Relaxed structures: phosphorene on PtS2

In the stack, the two sheets are strained by up to about 3% to share a cell.

The stack (P40Pt14S28), relaxed in r2SCAN+rVV10:
82
Lattice="9.2474 0 0 0 16.2812 0 0 0 21.9277" pbc="T T F"
S 1.987 0.397 6.994
S 7.934 1.557 6.998
S 4.631 2.721 6.999
S 1.327 3.879 6.997
S 7.278 5.042 6.999
S 3.972 6.206 6.998
S 0.674 7.365 6.997
S 6.622 8.534 7
S 3.316 9.695 6.995
S 0.012 10.859 6.996
S 5.957 12.027 7.002
S 2.653 13.187 6.994
S 8.593 14.351 6.999
S 5.295 15.515 7.002
Pt -0.001 0.002 8.246
Pt 5.943 1.165 8.25
Pt 2.642 2.325 8.247
Pt 5.285 4.651 8.247
Pt 1.983 5.808 8.248
Pt 7.933 6.976 8.248
Pt 4.628 8.139 8.243
Pt 1.321 9.299 8.242
Pt 7.271 10.468 8.249
Pt 3.965 11.631 8.244
Pt 0.659 12.794 8.242
Pt 3.303 15.122 8.242
Pt 8.589 3.488 8.251
Pt 6.606 13.959 8.252
S 3.949 0.771 9.499
S 0.653 1.929 9.497
S 6.594 3.099 9.496
S 3.296 4.253 9.499
S 9.24 5.413 9.5
S 5.945 6.584 9.49
S 2.636 7.739 9.488
S 8.583 8.907 9.498
S 5.28 10.074 9.486
S 1.967 11.231 9.483
S 7.923 12.403 9.498
S 4.607 13.567 9.491
S 1.312 14.726 9.488
S 7.257 15.896 9.497
P 0.73 0.167 12.825
P 5.361 0.159 12.832
P 2.201 1.802 12.827
P 6.831 1.792 12.836
P 0.728 3.435 12.833
P 5.35 3.422 12.83
P 2.199 5.066 12.845
P 6.818 5.06 12.83
P 0.731 6.699 12.847
P 6.807 8.311 12.84
P 0.739 9.948 12.845
P 0.736 13.192 12.832
P 2.213 14.821 12.838
P 6.829 14.805 12.85
P 5.331 6.682 12.855
P 2.211 8.321 12.869
P 5.332 9.937 12.879
P 2.22 11.572 12.867
P 6.815 11.555 12.855
P 5.35 13.185 12.864
P 4.51 0.168 14.913
P 9.139 0.169 14.912
P 3.042 1.798 14.911
P 7.667 1.797 14.918
P 4.51 3.426 14.914
P 9.134 3.429 14.916
P 3.042 5.054 14.93
P 7.663 5.055 14.913
P 4.51 6.682 14.944
P 9.131 6.684 14.924
P 7.664 8.312 14.918
P 9.134 9.939 14.921
P 7.669 11.568 14.929
P 4.509 13.196 14.945
P 9.139 13.196 14.915
P 3.04 14.823 14.925
P 7.669 14.822 14.927
P 3.042 8.312 14.956
P 4.511 9.94 14.964
P 3.04 11.569 14.954
